Relaxed crystal structures

Sb8Te3 (R-3m), relaxed in r2SCAN:
{"group": "R-3m", "cell": {"a": 4.322, "c": 66.784}, "sites": [["Sb", "6c", 0, 0, 0.0965], ["Sb", "6c", 0, 0, 0.178], ["Sb", "6c", 0, 0, 0.3629], ["Sb", "6c", 0, 0, 0.4526], ["Te", "3a", 0, 0, 0], ["Te", "6c", 0, 0, 0.2785]]}
